Relaxed crystal structures

Hg16Zn8OSe24 (P1), no spin, relaxed in r2SCAN+rVV10:
{"group": "P1", "cell": {"a": 7.32, "b": 12.77, "c": 14.489, "alpha": 90.78, "beta": 108.92, "gamma": 90.64}, "sites": [["Hg", "1a", 0, 0.0847, 0], ["Hg", "1a", -0.0024, 0.0756, 0.511], ["Hg", "1a", 0.0064, 0.9008, 0.2585], ["Hg", "1a", -0.0037, 0.9096, 0.7459], ["Hg", "1a", 0.4755, 0.58, -0.0119], ["Hg", "1a", 0.4759, 0.566, 0.4795], ["Hg", "1a", 0.574, 0.3956, 0.2315], ["Hg", "1a", 0.4956, 0.4112, 0.7423], ["Hg", "1a", 1.0513, 0.2246, 0.2613], ["Hg", "1a", 0.0109, 0.2591, 0.763], ["Hg", "1a", 0.0003, 0.749, -0.0035], ["Hg", "1a", 0.0072, 0.7263, 0.4982], ["Hg", "1a", 0.5091, 0.7561, 0.2594], ["Hg", "1a", 0.5048, 0.7448, 0.7437], ["Hg", "1a", 0.4989, 0.2369, -0.0051], ["Hg", "1a", 0.5128, 0.2382, 0.503], ["Zn", "1a", 0.9794, 0.4303, 0.0018], ["Zn", "1a", -0.0007, 0.4113, 0.4971], ["Zn", "1a", 0.9735, 0.579, 0.2256], ["Zn", "1a", -0.0117, 0.5752, 0.743], ["Zn", "1a", 0.5008, 0.912, 0.9974], ["Zn", "1a", 0.4961, 0.912, 0.4994], ["Zn", "1a", 0.5194, 0.067, 0.2521], ["Zn", "1a", 0.501, 0.0735, 0.75], ["Se", "1a", 0.2095, 0.4023, 0.2377], ["Se", "1a", 0.1112, 0.4235, 0.6772], ["Se", "1a", 0.0941, 0.5612, 0.414], ["Se", "1a", 0.0947, 0.5724, 0.9223], ["Se", "1a", 0.6263, 0.9159, 0.1777], ["Se", "1a", 0.6128, 0.922, 0.6788], ["Se", "1a", 0.6166, 0.0621, 0.4307], ["Se", "1a", 0.6177, 0.0647, 0.9293], ["Se", "1a", 0.1284, 0.2489, 0.4534], ["Se", "1a", 0.1222, 0.2689, 0.9579], ["Se", "1a", 0.1272, 0.7322, 0.1887], ["Se", "1a", 0.1187, 0.7326, 0.6915], ["Se", "1a", 0.6207, 0.7517, 0.4485], ["Se", "1a", 0.6161, 0.7553, 0.9378], ["Se", "1a", 0.6637, 0.2125, 0.189], ["Se", "1a", 0.6279, 0.2312, 0.6964], ["Se", "1a", 0.1681, 0.0595, 0.1918], ["Se", "1a", 0.15, 0.0848, 0.7034], ["Se", "1a", 0.1439, 0.9066, 0.4497], ["Se", "1a", 0.1483, 0.9156, 0.9408], ["Se", "1a", 0.6291, 0.5846, 0.1835], ["Se", "1a", 0.6354, 0.5768, 0.6788], ["Se", "1a", 0.6479, 0.4017, 0.4338], ["Se", "1a", 0.6296, 0.4106, 0.9373], ["O", "1a", 0.0262, 0.4673, 0.1387]]}

Hg16Zn8CSe24 (P1), no spin, relaxed in r2SCAN+rVV10:
{"group": "P1", "cell": {"a": 7.266, "b": 12.61, "c": 14.646, "alpha": 89.18, "beta": 107.77, "gamma": 87.59}, "sites": [["Hg", "1a", 0, 0.0847, 0], ["Hg", "1a", -0.0323, 0.1044, 0.4558], ["Hg", "1a", -0.0148, 0.9172, 0.2268], ["Hg", "1a", -0.0124, 0.9352, 0.7298], ["Hg", "1a", 0.4948, 0.5826, 0.016], ["Hg", "1a", 0.5148, 0.6133, 0.4969], ["Hg", "1a", 0.5095, 0.397, 0.3296], ["Hg", "1a", 0.5316, 0.43, 0.7408], ["Hg", "1a", -0.1619, 0.3079, 0.1828], ["Hg", "1a", 0.0107, 0.2641, 0.712], ["Hg", "1a", -0.0093, 0.7507, -0.0155], ["Hg", "1a", 0.0167, 0.7569, 0.4928], ["Hg", "1a", 0.5338, 0.7547, 0.234], ["Hg", "1a", 0.5093, 0.7686, 0.7559], ["Hg", "1a", 0.4578, 0.2528, -0.0545], ["Hg", "1a", 0.4324, 0.2403, 0.5114], ["Zn", "1a", -0.0089, 0.4173, 0.9648], ["Zn", "1a", 0.023, 0.4325, 0.4905], ["Zn", "1a", 0.0116, 0.5954, 0.2393], ["Zn", "1a", 0.0174, 0.5906, 0.7385], ["Zn", "1a", 0.4801, 0.9272, 0.9897], ["Zn", "1a", 0.4913, 0.9343, 0.4827], ["Zn", "1a", 0.4329, 0.0825, 0.2377], ["Zn", "1a", 0.4902, 0.0795, 0.7374], ["Se", "1a", 0.1117, 0.425, 0.1439], ["Se", "1a", 0.1457, 0.4404, 0.6679], ["Se", "1a", 0.1351, 0.5829, 0.4165], ["Se", "1a", 0.1202, 0.5763, 0.9156], ["Se", "1a", 0.5891, 0.9416, 0.1656], ["Se", "1a", 0.6066, 0.931, 0.6617], ["Se", "1a", 0.5853, 0.093, 0.4117], ["Se", "1a", 0.6054, 0.0697, 0.9132], ["Se", "1a", 0.0883, 0.2821, 0.4004], ["Se", "1a", 0.0806, 0.2547, 0.9038], ["Se", "1a", 0.1371, 0.7427, 0.1763], ["Se", "1a", 0.1288, 0.75, 0.6816], ["Se", "1a", 0.6298, 0.7783, 0.4261], ["Se", "1a", 0.6103, 0.7614, 0.9437], ["Se", "1a", 0.464, 0.2479, 0.1449], ["Se", "1a", 0.6271, 0.2386, 0.6888], ["Se", "1a", 0.0799, 0.1063, 0.183], ["Se", "1a", 0.1395, 0.0886, 0.6567], ["Se", "1a", 0.1381, 0.9253, 0.4213], ["Se", "1a", 0.1284, 0.921, 0.9224], ["Se", "1a", 0.67, 0.5688, 0.2002], ["Se", "1a", 0.6643, 0.6031, 0.6894], ["Se", "1a", 0.6912, 0.422, 0.4963], ["Se", "1a", 0.6405, 0.4237, 0.9321], ["C", "1a", 0.3577, 0.3662, 0.1912]]}

Hg2ZnSe3 (Cc), relaxed in r2SCANh:
{"group": "Cc", "cell": {"a": 7.32, "b": 12.741, "c": 7.309, "beta": 109.15}, "sites": [["Hg", "4a", 0, 0.0842, 0], ["Hg", "4a", 0.0045, 0.2562, 0.501], ["Zn", "4a", 0.0006, 0.4203, -0.0005], ["Se", "4a", 0.1149, 0.4279, 0.3579], ["Se", "4a", 0.1207, 0.2618, 0.8856], ["Se", "4a", 0.1459, 0.0852, 0.3855]]}
